Relaxed structures from a DFT study of these cases:
- bulk wurtzite AlN; stress-free
- bulk hcp Ru; stress-free
- a shorted capacitor of wurtzite AlN (0001) between Ru(0001) electrodes; 12 cation planes thick, hcp Ru strained to fit the film, abrupt single-domain model

They can include metastable forms, forms that only their symmetry keeps from distorting, and reference structures, such as a clean host or a free molecule. Many lattices were held, and may come from another functional. Learned potentials proposed many of the starting structures, and made any amorphous part.

A periodic stack of film and electrode (36 Al, 36 N and 24 Ru atoms), relaxed in r2SCAN+rVV10 with its third lattice vector free:
96
Lattice="0 5.3705 0 -4.651 2.6853 0 1.6143 -2.708 43.0601" pbc="T T T"
N -4.565 2.6 1.887
N -1.46 2.6 1.885
N -3 5.28 1.888
Al -1.459 0.81 2.479
Al -3.011 3.492 2.475
Al -4.556 6.177 2.469
N -1.462 0.808 4.373
N -3.012 3.491 4.371
N 0.089 3.491 4.367
Al 0.088 -0.09 4.959
Al -1.461 2.597 4.96
Al -3.012 5.282 4.959
N 0.086 -0.09 6.854
N -1.464 2.596 6.855
N -3.015 5.281 6.854
Al -1.465 0.806 7.442
Al -3.015 3.491 7.443
Al 0.086 3.491 7.444
N -1.465 0.806 9.337
N -3.016 3.491 9.338
N 0.085 3.491 9.338
Al 0.085 -0.089 9.926
Al -1.465 2.597 9.925
Al -3.015 5.282 9.926
N 0.085 -0.088 11.82
N -1.465 2.597 11.82
N -3.015 5.282 11.82
Al -1.465 0.807 12.407
Al -3.015 3.492 12.408
Al 0.086 3.492 12.407
N -1.465 0.809 14.301
N -3.015 3.494 14.302
N 0.086 3.494 14.301
Al 0.086 -0.086 14.889
Al -1.464 2.599 14.889
Al -3.015 5.285 14.89
N 0.084 -0.084 16.783
N -1.466 2.601 16.783
N -3.016 5.287 16.783
Al -1.466 0.811 17.371
Al -3.017 3.496 17.371
Al 0.085 3.496 17.371
N -1.464 0.814 19.265
N -3.015 3.499 19.265
N 0.086 3.499 19.265
Al 0.086 -0.081 19.853
Al -1.464 2.604 19.853
Al -3.015 5.29 19.853
N 0.087 -0.079 21.748
N -1.463 2.606 21.747
N -3.014 5.292 21.748
Al -1.463 0.816 22.335
Al -3.013 3.501 22.336
Al 0.086 3.501 22.336
N -1.462 0.817 24.229
N -3.01 3.503 24.231
N 0.086 3.503 24.232
Al 0.09 -0.075 24.818
Al -1.463 2.604 24.822
Al -3.014 5.295 24.818
N 0.093 -0.073 26.714
N -1.463 2.6 26.724
N -3.017 5.297 26.713
Al -1.462 0.796 27.347
Al -2.999 3.513 27.345
Al 0.074 3.512 27.344
Ru -1.488 1.84 29.837
Ru -1.493 4.541 29.816
Ru 0.835 0.501 29.85
Ru 0.813 3.179 29.855
Ru 0.047 -0.857 31.926
Ru -2.249 0.504 31.921
Ru 0.055 1.842 31.934
Ru -2.287 3.195 31.929
Ru 0.828 0.493 34.044
Ru -1.495 1.849 34.041
Ru 0.848 3.181 34.043
Ru -1.493 4.522 34.042
Ru 0.06 -0.848 36.219
Ru -2.257 0.495 36.219
Ru 0.063 1.834 36.217
Ru -2.256 3.184 36.218
Ru 0.831 0.479 38.348
Ru 0.868 3.174 38.347
Ru -1.488 1.856 38.353
Ru -1.486 4.518 38.363
Ru 0.073 -0.977 40.395
Ru -2.125 0.537 40.412
Ru 0.079 1.86 40.366
Ru -2.373 3.228 40.421
N -1.405 0.778 42.478
N -2.922 3.469 42.512
N 0.153 3.483 42.451
Al 0.16 -0.104 43.046
Al -1.387 2.574 43.045
Al -2.946 5.262 43.047
